Relaxed structures from a DFT study of these cases:
- a Ga dangling bond (backed by two As and one O) with Mg in place of the Ga near the interface of Al2O3 on Ga-terminated GaAs(001)
- a Ga dangling bond (backed by two As and one O) near the interface of Al2O3 on Ga-terminated GaAs(001)

They can include metastable forms and reference structures, such as a clean host or a free molecule. Learned potentials proposed many of the starting structures, and made any amorphous part.

A periodic cell (Al56As48Ga55HMgO95), relaxed in r2SCAN:
256
Lattice="11.3358 0 0 0 11.3358 0 -0.0466 0.1965 31.2178" pbc="T T T"
O 1.727 4.069 0.247
Ga 8.662 8.679 0.159
Ga 2.589 8.814 0.25
Ga 8.165 2.737 0.286
Ga 5.789 5.495 0.334
Ga 0.131 11.241 0.308
Ga 5.268 0.467 0.515
Ga 2.852 2.891 0.994
As 9.804 4.296 1.39
As 1.251 7.155 1.476
As 7.045 7.266 1.485
As 4.087 10.061 1.723
As 9.875 10.06 1.727
As 1.312 1.329 1.912
As 6.95 1.465 1.894
As 4.349 4.442 1.954
Ga 8.431 5.739 2.92
Ga 11.195 2.959 2.993
Ga 2.667 5.836 3.036
Ga 11.266 8.533 3.046
Ga 5.585 8.6 3.007
Ga 8.425 0.034 3.197
Ga 5.668 2.968 3.339
Ga 2.749 11.345 3.304
As 1.289 4.351 4.445
As 9.81 7.131 4.438
As 9.807 1.563 4.5
As 4.121 7.228 4.454
As 6.963 9.959 4.527
As 4.16 1.514 4.611
As 7.093 4.441 4.571
As 1.275 9.925 4.58
Ga 11.204 0.098 5.909
Ga 2.686 2.947 5.936
Ga 11.217 5.747 5.895
Ga 5.532 5.805 5.892
Ga 8.394 8.534 5.907
Ga 5.575 0.074 5.976
Ga 8.424 2.947 5.967
Ga 2.73 8.568 5.964
As 1.273 1.506 7.34
As 4.119 4.377 7.319
As 1.284 7.16 7.341
As 6.938 7.182 7.346
As 9.786 10.005 7.312
As 6.98 1.527 7.352
As 9.82 4.356 7.362
As 4.125 10.003 7.358
Ga 8.383 0.084 8.75
Ga 5.525 2.945 8.741
Ga 8.345 5.745 8.748
Ga 11.205 8.603 8.749
Ga 2.691 0.078 8.752
Ga 11.193 2.914 8.77
Ga 2.693 5.764 8.764
Ga 5.531 8.601 8.78
As 4.106 1.507 10.129
As 9.742 7.195 10.131
As 9.769 1.5 10.189
As 1.256 4.35 10.151
As 6.933 4.346 10.185
As 4.092 7.196 10.185
As 1.276 10.013 10.197
As 6.948 10.034 10.162
Ga 2.658 2.901 11.514
Ga 11.134 5.768 11.534
Ga 5.541 0.13 11.567
Ga 11.191 0.101 11.618
Ga 8.321 2.893 11.613
Ga 5.508 5.786 11.595
Ga 2.683 8.595 11.646
Ga 8.328 8.589 11.572
As 4.069 4.286 12.896
As 1.26 1.569 13.011
As 9.731 4.358 12.972
As 1.194 7.133 12.981
As 6.91 7.22 13.015
As 9.741 9.998 12.985
As 4.159 10.063 12.994
As 6.88 1.525 13.071
Ga 2.605 5.609 14.287
Ga 2.769 0.191 14.361
Ga 11.155 3.008 14.426
Ga 8.215 5.665 14.392
Ga 11.125 8.573 14.407
Ga 8.322 11.383 14.417
Ga 5.454 3.039 14.465
Ga 5.497 8.628 14.492
As 3.957 7.058 15.577
As 1.329 10.068 15.634
As 9.717 1.553 15.777
As 9.681 7.067 15.788
As 4.023 1.625 15.946
As 6.634 4.593 15.888
As 1.256 4.34 15.951
As 7.033 10.002 15.988
Ga 8 2.933 16.85
Ga 0.055 0.268 16.963
Ga 2.489 8.372 16.955
Ga 5.666 0.314 17.177
Ga 0.006 6.045 17.261
Ga 8.325 8.27 17.4
Ga 2.354 2.71 17.534
Mg 4.994 6.912 17.849
O 0.886 7.675 17.795
O 6.835 1.709 17.896
O 1.223 1.282 18.142
O 6.736 7.745 18.163
O 3.765 8.42 18.296
O 10.983 10.565 18.432
O 8.603 3.628 18.458
O 4.651 11.005 18.653
O 9.619 8.159 18.824
O 11.162 5.086 18.872
Al 0.094 8.889 18.852
O 2.884 3.794 19.042
O 1.833 9.928 19.442
Al 7.508 2.296 19.467
Al 9.99 3.75 19.6
Al 3.553 9.578 19.616
Al 0.955 11.45 19.568
O 5.132 6.427 19.868
Al 6.388 7.725 19.881
Al 1.278 4.721 19.953
Al 5.226 0.449 20.075
Al 4.447 3.654 20.12
O 6.359 3.734 20.069
O 9.145 2.139 20.191
O 0.333 3.112 20.215
O 6.928 0.624 20.317
O 1.967 6.432 20.281
O 7.756 6.8 20.465
O 4.425 1.96 20.636
Al 9.273 7.723 20.552
O 11.283 8.458 20.638
O 6.251 9.307 20.619
Al 7.397 5.087 20.806
O 9.149 4.671 20.925
Al 3.644 6.6 20.896
O 10.927 11.263 20.856
O 1.846 0.977 20.969
O 3.832 8.391 21.011
O 4.178 10.83 21.166
O 3.643 4.694 21.276
O 8.86 9.318 21.253
Al 7.468 10.486 21.316
Al 9.778 1.128 21.383
Al 0.677 6.948 21.462
Al 0.944 2.33 21.648
O 0.451 5.129 21.663
Al 10.528 9.775 21.671
Al 3.393 1.045 21.789
O 10.055 6.977 22.079
Al 4.989 9.308 22.127
O 8.608 0.277 22.282
Al 10.101 5.139 22.426
O 6.812 5.182 22.487
O 10.803 1.952 22.584
O 2.253 2.822 22.753
O 3.64 6.526 22.859
O 6.477 10.36 22.895
Al 3.148 4.504 23.002
O 1.139 7.62 23.037
O 6.053 7.867 22.983
O 6.727 2.107 23.296
Al 5.468 6.169 23.345
O 4.047 0.822 23.426
O 9.057 3.846 23.4
O 10.868 9.69 23.38
Al 7.259 3.797 23.543
O 3.733 9.376 23.541
O 4.756 4.365 23.685
Al 7.709 0.35 23.812
Al 2.746 7.85 23.767
Al 10.736 7.514 23.882
Al 9.899 2.446 24.043
O 10.779 5.725 24.049
Al 7.093 8.914 24.043
O 1.562 0.713 24.226
Al 5.378 1.597 24.287
Al 3.148 10.873 24.45
O 2.163 4.438 24.542
O 8.3 10.141 24.538
Al 0.467 10.69 24.518
Al 1.639 2.6 24.59
O 8.921 7.749 24.686
O 8.832 1.37 24.882
O 11.246 3.052 24.977
O 5.36 6.302 25.094
O 1.846 9.743 25.093
O 6.487 0.495 25.243
O 6.889 4.231 25.192
O 4.743 2.633 25.536
Al 5.087 4.45 25.466
Al 10.938 4.754 25.457
O 2.426 7.181 25.462
Al 9.561 9.355 25.467
O 11.133 8.145 25.588
O 6.141 8.963 25.618
O 10.653 10.776 25.83
O 4.059 11.393 25.92
Al 2.321 5.453 26.009
Al 1.433 8.457 26.24
O 2.09 2.294 26.364
O 9.458 5.114 26.362
Al 5.914 7.342 26.363
Al 5.701 10.526 26.402
Al 7.845 1.149 26.46
Al 9.027 7.098 26.502
Al 3.757 1.718 26.615
Al 7.672 4.573 26.748
O 3.815 4.863 26.676
O 0.718 5.205 26.751
O 7.403 6.513 26.832
O 7.97 2.781 27.067
O 8.941 8.912 27.075
O 4.666 7.238 27.602
Al 10.577 11.079 27.559
O 6.732 11.486 27.638
O 9.127 0.69 27.825
Al 0.907 2.299 27.757
O 6.097 4.533 27.802
O 2.138 8.994 27.788
O 4.866 9.838 27.865
O 0.745 0.552 28.01
O 10.715 3.16 27.997
O 9.996 6.916 28.002
Al 10.428 5.172 28.128
O 4.389 1.661 28.235
Al 4.55 5.544 28.284
Al 3.794 8.529 28.424
Al 9.062 2.638 28.456
O 11.045 9.698 28.525
O 8.664 4.514 28.766
Al 9.692 8.546 28.766
Al 4.851 11.3 28.809
Al 1.454 10.344 28.928
O 1.901 2.845 29.105
O 3.079 5.391 29.15
Al 7.719 11.449 29.248
Al 6.984 4.856 29.308
O 3.047 11.286 29.306
Al 3.159 1.717 29.541
O 0.13 5.348 29.593
O 5.722 6.039 29.738
O 8.444 9.828 29.705
Al 1.745 4.578 29.795
O 8.31 1.84 29.899
O 3.572 8.484 30.104
O 6.033 11.439 30.114
H 10.794 0.932 30.37
O 9.792 7.714 30.47
O 1.195 10.134 30.71
O 6.902 4.208 30.932
O 3.947 1.967 31.069
Ga 10.87 6.254 31.15

A periodic cell (Al56As48Ga55HMgO95), relaxed in r2SCAN:
256
Lattice="11.3358 0 0 0 11.3358 0 -0.0466 0.1965 31.2178" pbc="T T T"
O 1.736 4.099 0.247
Ga 8.658 8.702 0.177
Ga 2.573 8.82 0.239
Ga 8.153 2.748 0.281
Ga 5.778 5.51 0.343
Ga 0.126 11.249 0.322
Ga 5.255 0.473 0.498
Ga 2.854 2.907 0.986
As 9.813 4.288 1.392
As 1.263 7.149 1.483
As 7.06 7.261 1.5
As 4.099 10.048 1.711
As 9.894 10.053 1.751
As 1.334 1.328 1.916
As 6.96 1.446 1.883
As 4.362 4.433 1.97
Ga 8.453 5.725 2.933
Ga 11.213 2.95 3.005
Ga 5.602 8.593 3.019
Ga 2.686 5.829 3.055
Ga 11.292 8.521 3.064
Ga 8.442 0.028 3.212
Ga 5.695 2.948 3.342
Ga 2.776 11.334 3.303
As 9.843 1.54 4.519
As 1.324 4.327 4.462
As 9.848 7.104 4.454
As 4.158 7.206 4.476
As 6.996 9.936 4.543
As 4.201 1.484 4.62
As 7.13 4.409 4.581
As 1.32 9.905 4.593
Ga 11.254 0.071 5.928
Ga 2.735 2.917 5.949
Ga 11.261 5.722 5.918
Ga 5.581 5.772 5.912
Ga 8.439 8.505 5.922
Ga 5.618 0.049 5.997
Ga 8.469 2.923 5.99
Ga 2.776 8.549 5.991
As 4.185 4.325 7.34
As 9.849 9.96 7.329
As 1.34 1.468 7.362
As 7.04 1.486 7.377
As 9.88 4.319 7.39
As 1.344 7.122 7.367
As 7.004 7.135 7.367
As 4.188 9.97 7.391
Ga 5.596 2.895 8.781
Ga 11.268 2.876 8.793
Ga 2.768 5.715 8.779
Ga 8.418 5.705 8.788
Ga 5.605 8.555 8.801
Ga 11.268 8.561 8.782
Ga 2.761 11.381 8.793
Ga 8.454 11.372 8.767
As 4.197 1.449 10.19
As 9.86 1.438 10.202
As 1.347 4.298 10.178
As 7.017 4.288 10.227
As 4.178 7.133 10.199
As 9.827 7.14 10.182
As 1.356 9.96 10.229
As 7.049 9.964 10.186
Ga 8.427 2.819 11.633
Ga 2.757 2.868 11.565
Ga 5.599 5.74 11.631
Ga 11.248 5.717 11.578
Ga 8.421 8.535 11.636
Ga 5.64 11.362 11.604
Ga 2.77 8.521 11.661
Ga 11.277 11.386 11.654
As 1.375 1.493 13.04
As 4.144 4.287 12.952
As 9.858 4.275 12.99
As 1.303 7.085 13.041
As 4.28 9.913 13.023
As 7.016 1.411 13.082
As 6.988 7.169 13.082
As 9.867 9.926 13.051
Ga 2.884 11.385 14.333
Ga 5.562 2.93 14.382
Ga 2.736 5.642 14.416
Ga 8.377 5.63 14.376
Ga 11.295 2.946 14.464
Ga 11.283 8.537 14.503
Ga 8.436 11.268 14.499
Ga 5.55 8.501 14.647
As 9.901 1.44 15.797
As 4.192 1.488 15.812
As 6.833 4.413 15.787
As 9.815 6.986 15.838
As 1.574 9.948 15.752
As 4.08 6.944 15.882
As 1.393 4.277 16.009
As 7.106 9.894 16.09
Ga 8.225 2.84 16.831
Ga 0.313 0.236 16.977
Ga 5.828 0.338 17.192
Ga 0.171 5.994 17.327
Ga 2.753 8.357 17.33
Ga 2.716 2.653 17.421
Ga 8.223 7.98 17.384
Mg 5.35 5.618 17.735
O 7.007 1.721 17.877
O 0.962 7.681 17.883
O 6.671 7.205 18.002
O 1.422 1.3 18.167
O 8.732 3.649 18.42
O 3.873 3.783 18.429
O 11.15 10.505 18.431
O 4.262 8.491 18.523
O 4.741 11.236 18.657
Al 11.238 8.785 18.818
O 9.519 8.047 18.874
O 11.24 5.139 18.976
O 2.166 10.036 19.387
Al 7.582 2.408 19.452
Al 5.868 7.773 19.512
Al 1.103 11.399 19.564
Al 10.021 3.871 19.652
Al 3.846 9.773 19.682
O 4.9 6.092 19.869
O 6.438 3.82 20.031
Al 5.259 0.699 20.085
Al 4.51 3.847 20.062
O 6.962 0.762 20.313
O 9.145 2.337 20.324
Al 1.196 4.883 20.289
O 1.824 6.63 20.32
O 0.378 3.23 20.364
O 7.369 6.948 20.441
O 6.194 9.365 20.418
Al 8.917 7.753 20.561
O 0.015 8.663 20.616
O 4.432 2.147 20.736
Al 7.316 5.228 20.787
Al 3.498 6.687 20.844
O 10.918 11.367 20.801
O 9.096 4.921 20.868
O 1.874 0.964 21.013
O 3.057 4.565 21.043
O 3.964 8.395 21.023
O 8.797 9.415 21.144
Al 7.396 10.531 21.214
O 4.288 10.945 21.158
Al 9.745 1.18 21.391
Al 0.541 7.162 21.466
Al 10.457 9.868 21.601
Al 0.916 2.255 21.7
Al 3.423 1.108 21.794
O 0.325 5.342 21.785
O 9.919 7.166 22.043
Al 5.041 9.315 22.156
O 8.58 0.292 22.256
Al 9.97 5.304 22.443
O 6.756 5.221 22.477
O 10.768 1.931 22.636
O 3.533 6.51 22.746
O 2.156 2.829 22.825
O 6.481 10.355 22.835
Al 2.966 4.524 22.925
O 6.032 7.899 22.997
O 1.052 7.724 23.058
O 6.662 2.128 23.251
O 8.996 3.902 23.337
Al 5.393 6.211 23.262
O 10.77 9.747 23.34
O 3.993 0.825 23.431
Al 7.202 3.813 23.495
O 4.625 4.389 23.512
O 3.69 9.395 23.518
Al 2.682 7.882 23.739
Al 7.662 0.391 23.772
Al 10.64 7.674 23.865
Al 9.842 2.516 24.03
O 10.599 5.881 24.068
Al 7.122 8.911 24.061
O 1.49 0.753 24.258
Al 5.32 1.623 24.259
Al 3.077 10.896 24.439
O 2.078 4.516 24.529
Al 0.382 10.734 24.497
Al 1.555 2.651 24.61
O 8.232 10.23 24.585
O 8.781 7.856 24.675
O 8.759 1.444 24.852
O 11.168 3.157 24.964
O 5.217 6.318 25.007
O 6.754 4.239 25.135
O 1.765 9.77 25.053
O 6.416 0.539 25.214
Al 4.936 4.476 25.324
Al 10.849 4.86 25.437
O 2.357 7.226 25.438
O 4.61 2.673 25.452
Al 9.472 9.427 25.523
O 11.029 8.226 25.589
O 6.077 8.983 25.586
O 10.591 10.83 25.836
O 3.989 11.415 25.914
Al 2.252 5.504 26.009
Al 1.356 8.501 26.216
Al 5.8 7.354 26.284
Al 7.79 1.182 26.433
O 2.017 2.349 26.373
O 9.356 5.15 26.353
Al 5.646 10.549 26.371
Al 8.92 7.129 26.508
Al 3.685 1.747 26.587
O 3.765 4.889 26.634
Al 7.553 4.592 26.69
O 0.634 5.293 26.734
O 7.289 6.524 26.742
O 7.911 2.82 27.044
O 8.847 8.934 27.101
O 4.604 7.249 27.568
Al 10.538 11.127 27.568
O 6.686 11.508 27.609
O 9.073 0.724 27.807
Al 0.856 2.331 27.775
O 6.062 4.547 27.822
O 2.085 9.026 27.759
O 4.821 9.857 27.838
O 0.705 0.584 28.023
O 10.666 3.193 27.988
O 9.896 6.937 28.005
Al 10.36 5.199 28.138
O 4.341 1.691 28.199
Al 4.521 5.555 28.263
Al 9.005 2.68 28.441
Al 3.744 8.55 28.391
O 10.996 9.726 28.509
O 8.64 4.529 28.803
Al 9.64 8.576 28.777
Al 4.815 11.326 28.775
Al 1.419 10.365 28.921
O 1.86 2.865 29.117
O 3.037 5.402 29.106
Al 7.682 11.472 29.23
Al 6.954 4.868 29.319
O 3.015 11.31 29.29
Al 3.132 1.74 29.529
O 0.099 5.377 29.586
O 5.686 6.053 29.744
O 8.417 9.857 29.72
Al 1.715 4.603 29.792
O 8.271 1.862 29.882
O 3.522 8.495 30.069
O 5.997 11.461 30.082
H 10.766 0.947 30.4
O 9.783 7.741 30.477
O 1.172 10.14 30.703
O 6.881 4.221 30.945
O 3.938 1.98 31.052
Ga 10.855 6.274 31.157

A periodic cell (Al56As48Ga55HMgO95, charge +1, net moment 1 μB), relaxed in r2SCAN:
256
Lattice="11.3358 0 0 0 11.3358 0 -0.0466 0.1965 31.2178" pbc="T T T"
Ga 8.663 8.685 0.167
Ga 2.59 8.819 0.245
Ga 8.165 2.741 0.29
O 1.749 4.096 0.259
Ga 5.79 5.499 0.343
Ga 0.128 11.245 0.31
Ga 5.27 0.468 0.506
Ga 2.861 2.891 0.983
As 9.809 4.293 1.394
As 1.256 7.155 1.481
As 7.05 7.264 1.494
As 4.094 10.056 1.719
As 9.881 10.055 1.737
As 1.319 1.331 1.908
As 6.953 1.459 1.894
As 4.355 4.434 1.961
Ga 8.432 5.73 2.92
Ga 11.197 2.953 2.989
Ga 2.666 5.824 3.031
Ga 11.267 8.524 3.048
Ga 5.585 8.592 3.007
Ga 8.425 0.025 3.196
Ga 5.672 2.955 3.34
Ga 2.75 11.337 3.296
As 1.29 4.339 4.446
As 9.811 7.118 4.443
As 9.81 1.551 4.5
As 4.121 7.213 4.454
As 6.963 9.947 4.53
As 4.16 1.499 4.613
As 7.094 4.428 4.574
As 1.279 9.915 4.579
Ga 11.202 0.08 5.905
Ga 2.681 2.93 5.932
Ga 11.213 5.728 5.893
Ga 5.528 5.786 5.89
Ga 8.389 8.516 5.906
Ga 5.572 0.055 5.973
Ga 8.423 2.928 5.962
Ga 2.727 8.55 5.96
As 1.27 1.485 7.341
As 4.114 4.355 7.32
As 1.282 7.138 7.34
As 6.933 7.159 7.349
As 9.784 9.984 7.311
As 6.98 1.506 7.351
As 9.817 4.332 7.364
As 4.124 9.98 7.358
Ga 8.379 0.06 8.747
Ga 5.519 2.916 8.737
Ga 8.339 5.716 8.746
Ga 11.196 8.573 8.744
Ga 2.687 11.386 8.748
Ga 11.184 2.884 8.771
Ga 2.684 5.735 8.763
Ga 5.521 8.575 8.782
As 4.105 1.472 10.13
As 9.736 7.163 10.13
As 9.765 1.466 10.197
As 1.246 4.316 10.153
As 6.927 4.311 10.185
As 4.078 7.167 10.189
As 1.269 9.981 10.191
As 6.946 10.007 10.159
Ga 2.647 2.858 11.51
Ga 11.117 5.724 11.538
Ga 5.537 0.091 11.572
Ga 8.306 2.854 11.62
Ga 5.5 5.753 11.59
Ga 8.323 8.56 11.566
Ga 11.191 11.395 11.623
Ga 2.658 8.558 11.652
As 4.06 4.249 12.882
As 1.26 1.521 13.013
As 9.714 4.315 12.98
As 1.157 7.103 12.993
As 6.899 7.192 13.006
As 4.142 10.02 12.991
As 9.743 9.95 12.987
As 6.879 1.474 13.087
Ga 2.581 5.559 14.276
Ga 2.776 0.148 14.381
Ga 11.144 2.953 14.422
Ga 8.205 5.65 14.391
Ga 8.336 11.322 14.431
Ga 5.422 2.989 14.459
Ga 11.075 8.511 14.454
Ga 5.489 8.593 14.495
As 3.91 7.04 15.552
As 1.324 10.006 15.63
As 9.73 1.49 15.786
As 1.245 4.279 15.925
As 6.624 4.546 15.858
As 9.623 7.005 15.869
As 4.019 1.593 15.958
As 7.028 9.938 15.993
Ga 8.049 2.93 16.873
Ga 0.082 0.214 17.015
Ga 5.759 0.346 17.124
Ga 2.43 8.347 17.055
Ga 0.009 5.938 17.277
Ga 8.139 8.139 17.468
Ga 2.341 2.689 17.555
O 0.794 7.638 17.794
O 6.899 1.723 17.906
Mg 4.897 6.659 17.877
O 1.215 1.25 18.172
O 6.545 7.638 18.256
O 3.81 8.346 18.258
O 8.711 3.623 18.441
O 11.072 10.446 18.458
O 4.83 10.986 18.611
Al 11.165 8.734 18.818
O 2.891 3.824 18.947
O 11.266 5.039 18.899
O 9.445 8.066 18.919
Al 7.591 2.347 19.499
Al 3.786 9.643 19.478
O 2.116 10.027 19.478
Al 10.074 3.791 19.641
Al 1.064 11.386 19.608
O 4.857 5.801 19.738
Al 5.352 0.533 20.012
Al 6.162 7.852 19.97
O 6.467 3.72 20.099
Al 4.461 3.873 20.053
Al 1.411 4.711 20.059
O 1.97 6.541 20.25
O 7.035 0.726 20.333
O 9.223 2.226 20.255
O 0.41 3.134 20.323
O 4.47 2.028 20.534
O 7.499 6.851 20.565
O 0.025 8.515 20.593
O 6.456 9.46 20.573
Al 9.042 7.726 20.669
O 4.44 8.188 20.733
Al 7.389 5.092 20.832
O 10.983 11.29 20.844
O 9.165 4.809 20.882
Al 3.617 6.499 20.863
O 1.919 0.963 21.017
O 4.333 10.811 21.084
O 3.248 4.583 21.262
O 8.921 9.378 21.297
Al 7.575 10.596 21.339
Al 9.854 1.165 21.407
Al 0.677 7.012 21.413
Al 10.605 9.78 21.644
Al 3.521 1.01 21.682
Al 1.004 2.283 21.718
O 0.434 5.231 21.66
O 10.002 7.059 22.085
Al 5.176 9.357 22.126
O 8.673 0.351 22.322
Al 10.107 5.207 22.42
O 6.801 5.184 22.511
O 10.859 1.927 22.649
O 3.676 6.622 22.748
O 2.197 2.821 22.886
O 6.562 10.406 22.913
Al 3.034 4.463 23.035
O 1.143 7.652 23.002
O 6.145 7.913 22.994
O 4.086 0.814 23.345
O 6.732 2.125 23.295
Al 5.466 6.223 23.323
O 9.075 3.862 23.357
O 3.758 9.391 23.381
O 10.895 9.698 23.367
Al 7.282 3.802 23.546
O 4.679 4.438 23.622
Al 2.744 7.901 23.744
Al 7.739 0.388 23.837
Al 10.742 7.581 23.857
Al 9.913 2.476 24.054
O 10.749 5.789 24.05
Al 7.215 8.905 24.092
O 1.596 0.702 24.279
Al 5.378 1.593 24.266
Al 3.171 10.886 24.367
Al 0.5 10.682 24.514
Al 1.609 2.607 24.643
O 2.109 4.49 24.591
O 8.345 10.207 24.597
O 8.882 7.813 24.689
O 8.838 1.423 24.907
O 11.229 3.095 25.015
O 1.903 9.68 24.98
O 5.337 6.335 25.065
O 6.848 4.236 25.183
O 6.495 0.533 25.253
Al 5.04 4.475 25.4
O 2.442 7.192 25.439
O 4.677 2.655 25.46
Al 10.943 4.81 25.457
Al 9.589 9.387 25.512
O 11.135 8.176 25.574
O 6.167 8.981 25.611
O 10.717 10.781 25.854
O 4.071 11.401 25.854
Al 2.319 5.487 26.047
Al 1.45 8.469 26.209
Al 5.9 7.362 26.344
O 2.08 2.31 26.395
O 9.444 5.141 26.358
Al 5.715 10.544 26.384
Al 7.852 1.175 26.475
Al 9.011 7.111 26.518
Al 3.749 1.717 26.581
Al 7.644 4.589 26.738
O 3.831 4.882 26.669
O 0.702 5.265 26.776
O 7.383 6.526 26.811
O 7.969 2.809 27.082
O 8.948 8.925 27.096
O 4.667 7.254 27.595
Al 10.595 11.102 27.582
O 6.734 11.499 27.645
O 2.141 9.03 27.749
O 9.133 0.702 27.829
Al 0.908 2.317 27.79
O 6.112 4.549 27.831
O 4.863 9.859 27.836
O 0.755 0.572 28.047
O 10.722 3.183 28.016
O 9.987 6.93 28.013
Al 10.438 5.192 28.138
O 4.393 1.666 28.197
Al 4.57 5.558 28.286
Al 3.791 8.552 28.4
Al 9.064 2.674 28.471
O 11.054 9.714 28.543
O 8.685 4.535 28.799
Al 9.703 8.56 28.782
Al 4.877 11.316 28.788
Al 1.471 10.359 28.933
O 1.914 2.862 29.127
O 3.088 5.405 29.135
Al 7.002 4.88 29.326
O 3.07 11.296 29.303
Al 7.732 11.461 29.251
Al 3.18 1.728 29.524
O 0.144 5.369 29.604
O 8.452 9.839 29.718
Al 1.76 4.6 29.805
O 5.732 6.062 29.752
O 8.315 1.853 29.904
O 3.54 8.498 30.076
O 6.042 11.448 30.11
H 10.77 0.938 30.388
O 9.798 7.723 30.484
O 1.206 10.153 30.717
O 6.905 4.219 30.947
O 3.963 1.975 31.058
Ga 10.875 6.261 31.157
